Relaxed structures from a DFT study of H2O adsorbed on Si0.5Ge0.5(100), with OH on each dimer's Si and H on its Ge, on alternate sides of the row

They can include metastable forms and reference structures, such as a clean host or a free molecule. Learned potentials proposed many of the starting structures, and made any amorphous part.

A slab (Ge28H26O5Si28), relaxed in r2SCAN+rVV10 with the first 32 atoms held:
87
Lattice="11.0667 0 0 0 11.0667 0 0 0 28" pbc="T T F"
H 3.598 0.842 5.015
H 9.121 0.841 5.006
H 4.704 1.916 5.021
H 10.257 1.954 5.036
H 0.807 3.582 5.037
H 6.372 3.599 5.017
H 1.93 4.685 5.029
H 7.483 4.721 5.046
H 9.133 6.326 5.044
H 3.584 6.371 5
H 4.724 7.489 5.036
H 10.237 7.505 5.044
H 0.831 9.102 5.049
H 6.342 9.119 5.042
H 1.928 10.234 5.017
H 7.467 10.225 5.018
Ge 2.767 0 5.959
Ge 8.3 0 5.959
Si 0 2.767 5.959
Ge 5.533 2.767 5.959
Ge 2.767 5.533 5.959
Si 8.3 5.533 5.959
Si 0 8.3 5.959
Si 5.533 8.3 5.959
Si 1.383 1.383 7.343
Ge 6.917 1.383 7.343
Si 4.15 4.15 7.343
Ge 9.683 4.15 7.343
Si 1.383 6.917 7.343
Si 6.917 6.917 7.343
Ge 4.15 9.683 7.343
Ge 9.683 9.683 7.343
Si 2.723 2.808 8.675
Si 0.049 5.517 8.702
Ge 5.537 5.529 8.721
Ge 2.756 8.273 8.743
Si 8.256 8.305 8.687
Si 5.545 11.053 8.715
Ge 0.003 0.041 8.76
Ge 8.333 2.739 8.787
Ge 4.118 1.393 9.993
Ge 9.662 6.903 9.987
Si 1.369 4.134 10.131
Si 6.936 4.161 10.065
Si 1.399 9.696 10.06
Si 9.721 1.397 10.222
Ge 4.162 6.91 10.22
Ge 6.898 9.667 10.162
Ge 5.526 2.793 11.384
Si 8.281 5.544 11.361
Ge 11.05 8.324 11.372
Si 2.772 11.054 11.36
Si 0.039 2.771 11.567
Ge 2.735 5.483 11.624
Si 5.538 8.296 11.633
Ge 8.339 11.057 11.617
Si 1.456 1.298 12.809
Ge 9.645 4.238 12.848
Si 6.983 6.839 12.841
Si 4.081 9.752 12.837
Ge 6.841 1.432 12.918
Ge 1.287 6.975 12.931
Si 9.757 9.611 12.909
Ge 4.234 4.099 12.995
Si 5.013 0.433 14.089
Ge 3.267 2.165 14.142
Ge 7.784 3.318 14.145
Si 10.53 6.053 14.147
Ge 8.786 7.783 14.117
Ge 2.222 8.902 14.1
Si 0.465 10.626 14.063
Si 6.093 5.093 14.171
H 8.363 8.152 15.548
O 11.058 0.002 15.59
H 2.837 2.461 15.593
H 8.202 2.961 15.587
H 2.556 8.58 15.576
O 5.425 10.911 15.606
O 5.846 5.514 15.732
O 11.003 5.647 15.681
H 5.704 6.47 15.907
H 5.544 9.019 15.957
H 0.598 0.561 16.083
O 5.245 8.11 16.12
H 4.283 8.174 16.081
H 5.907 0.446 16.181
H 10.321 5.328 16.279

A slab (Ge28H26O5Si28), relaxed in r2SCAN+rVV10 with the first 32 atoms held:
87
Lattice="11.0667 0 0 0 11.0667 0 0 0 28" pbc="T T F"
H 3.598 0.842 5.015
H 9.121 0.841 5.006
H 4.704 1.916 5.021
H 10.257 1.954 5.036
H 0.807 3.582 5.037
H 6.372 3.599 5.017
H 1.93 4.685 5.029
H 7.483 4.721 5.046
H 9.133 6.326 5.044
H 3.584 6.371 5
H 4.724 7.489 5.036
H 10.237 7.505 5.044
H 0.831 9.102 5.049
H 6.342 9.119 5.042
H 1.928 10.234 5.017
H 7.467 10.225 5.018
Ge 2.767 0 5.959
Ge 8.3 0 5.959
Si 0 2.767 5.959
Ge 5.533 2.767 5.959
Ge 2.767 5.533 5.959
Si 8.3 5.533 5.959
Si 0 8.3 5.959
Si 5.533 8.3 5.959
Si 1.383 1.383 7.343
Ge 6.917 1.383 7.343
Si 4.15 4.15 7.343
Ge 9.683 4.15 7.343
Si 1.383 6.917 7.343
Si 6.917 6.917 7.343
Ge 4.15 9.683 7.343
Ge 9.683 9.683 7.343
Si 2.723 2.808 8.675
Si 0.048 5.517 8.702
Ge 5.538 5.53 8.721
Ge 2.757 8.274 8.743
Si 8.256 8.304 8.688
Si 5.545 11.052 8.715
Ge 0.003 0.041 8.76
Ge 8.333 2.739 8.787
Ge 4.117 1.392 9.991
Ge 9.66 6.902 9.988
Si 1.369 4.135 10.13
Si 6.936 4.162 10.064
Si 1.4 9.696 10.06
Si 9.72 1.396 10.223
Ge 4.165 6.911 10.22
Ge 6.899 9.667 10.164
Ge 5.527 2.791 11.379
Si 8.281 5.542 11.365
Ge 11.048 8.325 11.369
Si 2.773 11.053 11.362
Si 0.039 2.771 11.567
Ge 2.736 5.485 11.619
Si 5.542 8.295 11.636
Ge 8.337 11.059 11.618
Si 1.456 1.299 12.809
Si 6.984 6.835 12.848
Si 4.085 9.753 12.84
Ge 6.84 1.438 12.917
Ge 9.636 4.225 12.853
Ge 1.279 6.969 12.925
Si 9.756 9.611 12.909
Ge 4.235 4.098 12.985
Si 5.013 0.441 14.088
Ge 3.266 2.17 14.139
Si 10.518 6.032 14.144
Ge 8.793 7.781 14.119
Ge 2.219 8.899 14.089
Si 0.464 10.628 14.062
Ge 7.78 3.314 14.16
Si 6.086 5.089 14.174
H 2.837 2.469 15.589
H 8.198 2.943 15.593
H 8.374 8.151 15.552
H 2.554 8.573 15.569
O 5.429 10.934 15.611
O 11.065 11.061 15.594
O 5.797 5.512 15.727
O 10.861 5.479 15.667
H 5.697 6.473 15.901
H 5.597 9.038 15.942
H 0.542 0.65 16.04
H 4.312 8.226 15.984
O 5.27 8.132 16.056
H 5.897 0.482 16.183
H 0.066 6.127 16.322

A slab (Ge28H26O5Si28), relaxed in r2SCAN+rVV10 with the first 32 atoms held:
87
Lattice="11.0667 0 0 0 11.0667 0 0 0 28" pbc="T T F"
H 3.598 0.842 5.015
H 9.121 0.841 5.006
H 4.704 1.916 5.021
H 10.257 1.954 5.036
H 0.807 3.582 5.037
H 6.372 3.599 5.017
H 1.93 4.685 5.029
H 7.483 4.721 5.046
H 9.133 6.326 5.044
H 3.584 6.371 5
H 4.724 7.489 5.036
H 10.237 7.505 5.044
H 0.831 9.102 5.049
H 6.342 9.119 5.042
H 1.928 10.234 5.017
H 7.467 10.225 5.018
Ge 2.767 0 5.959
Ge 8.3 0 5.959
Si 0 2.767 5.959
Ge 5.533 2.767 5.959
Ge 2.767 5.533 5.959
Si 8.3 5.533 5.959
Si 0 8.3 5.959
Si 5.533 8.3 5.959
Si 1.383 1.383 7.343
Ge 6.917 1.383 7.343
Si 4.15 4.15 7.343
Ge 9.683 4.15 7.343
Si 1.383 6.917 7.343
Si 6.917 6.917 7.343
Ge 4.15 9.683 7.343
Ge 9.683 9.683 7.343
Si 2.723 2.808 8.674
Si 0.048 5.517 8.702
Ge 5.538 5.53 8.721
Ge 2.757 8.274 8.743
Si 8.255 8.304 8.688
Si 5.545 11.051 8.715
Ge 0.003 0.041 8.76
Ge 8.333 2.739 8.787
Ge 4.117 1.392 9.991
Ge 9.659 6.901 9.988
Si 1.369 4.135 10.13
Si 6.937 4.162 10.064
Si 1.4 9.696 10.06
Si 9.72 1.396 10.222
Ge 4.165 6.912 10.22
Ge 6.897 9.665 10.164
Ge 5.526 2.792 11.378
Si 8.28 5.543 11.366
Ge 11.047 8.325 11.368
Si 2.774 11.053 11.362
Si 0.039 2.771 11.566
Ge 2.737 5.485 11.619
Si 5.541 8.294 11.639
Ge 8.336 11.057 11.616
Si 1.456 1.299 12.808
Si 4.084 9.753 12.843
Ge 6.839 1.435 12.914
Ge 9.637 4.225 12.852
Si 6.983 6.835 12.852
Ge 1.278 6.969 12.923
Si 9.755 9.61 12.907
Ge 4.235 4.098 12.986
Si 5.012 0.442 14.089
Ge 3.265 2.17 14.139
Si 10.518 6.031 14.143
Ge 8.793 7.781 14.12
Ge 2.213 8.901 14.087
Si 0.46 10.63 14.06
Ge 7.781 3.31 14.158
Si 6.089 5.084 14.175
O 11.061 -0.001 15.592
H 2.836 2.469 15.589
H 8.198 2.939 15.591
H 8.379 8.152 15.553
H 2.55 8.573 15.567
O 5.433 10.946 15.616
O 5.804 5.5 15.732
O 10.863 5.478 15.667
H 5.707 6.461 15.896
O 5.284 8.136 15.879
H 4.323 8.226 15.858
H 5.602 9.053 15.883
H 0.536 0.659 16.034
H 5.917 0.497 16.173
H 0.078 6.126 16.317

A slab (Ge28H24O4Si28), relaxed in r2SCAN+rVV10 with the first 32 atoms held:
84
Lattice="11.0667 0 0 0 11.0667 0 0 0 28" pbc="T T F"
H 3.598 0.842 5.015
H 9.121 0.841 5.006
H 4.704 1.916 5.021
H 10.257 1.954 5.036
H 0.807 3.582 5.037
H 6.372 3.599 5.017
H 1.93 4.685 5.029
H 7.483 4.721 5.046
H 9.133 6.326 5.044
H 3.584 6.371 5
H 4.724 7.489 5.036
H 10.237 7.505 5.044
H 0.831 9.102 5.049
H 6.342 9.119 5.042
H 1.928 10.234 5.017
H 7.467 10.225 5.018
Ge 2.767 0 5.959
Ge 8.3 0 5.959
Si 0 2.767 5.959
Ge 5.533 2.767 5.959
Ge 2.767 5.533 5.959
Si 8.3 5.533 5.959
Si 0 8.3 5.959
Si 5.533 8.3 5.959
Si 1.383 1.383 7.343
Ge 6.917 1.383 7.343
Si 4.15 4.15 7.343
Ge 9.683 4.15 7.343
Si 1.383 6.917 7.343
Si 6.917 6.917 7.343
Ge 4.15 9.683 7.343
Ge 9.683 9.683 7.343
Si 2.723 2.809 8.674
Si 0.047 5.517 8.703
Ge 5.537 5.53 8.721
Ge 2.755 8.275 8.741
Si 8.257 8.305 8.688
Si 5.547 11.051 8.715
Ge 0.001 0.041 8.76
Ge 8.334 2.738 8.787
Ge 4.117 1.389 9.988
Ge 9.663 6.905 9.991
Si 1.365 4.131 10.13
Si 6.936 4.159 10.063
Si 1.398 9.696 10.06
Si 9.718 1.395 10.224
Ge 4.164 6.914 10.217
Ge 6.905 9.67 10.166
Ge 5.532 2.781 11.377
Si 8.279 5.543 11.362
Ge 11.053 8.325 11.376
Si 2.771 11.055 11.358
Si 0.036 2.765 11.569
Ge 2.728 5.49 11.612
Si 5.539 8.303 11.63
Ge 8.343 11.06 11.63
Si 1.452 1.29 12.813
Ge 9.646 4.24 12.848
Si 6.983 6.844 12.843
Si 4.083 9.761 12.832
Ge 6.831 1.427 12.933
Ge 1.297 6.983 12.935
Si 9.767 9.61 12.921
Ge 4.219 4.09 12.964
Si 5.002 0.43 14.114
Ge 3.262 2.168 14.134
Ge 7.783 3.321 14.146
Si 6.075 5.076 14.134
Si 10.54 6.05 14.144
Ge 8.793 7.778 14.122
Ge 2.26 8.887 14.122
Si 0.489 10.606 14.079
H 2.829 2.491 15.578
H 8.184 2.99 15.599
H 8.37 8.143 15.553
H 2.667 8.542 15.566
O 5.365 10.932 15.631
O 0.008 11.054 15.603
O 5.799 5.449 15.727
O 11.014 5.636 15.677
H 5.217 6.19 15.913
H 0.641 0.495 16.119
H 5.896 0.437 16.191
H 10.34 5.266 16.254
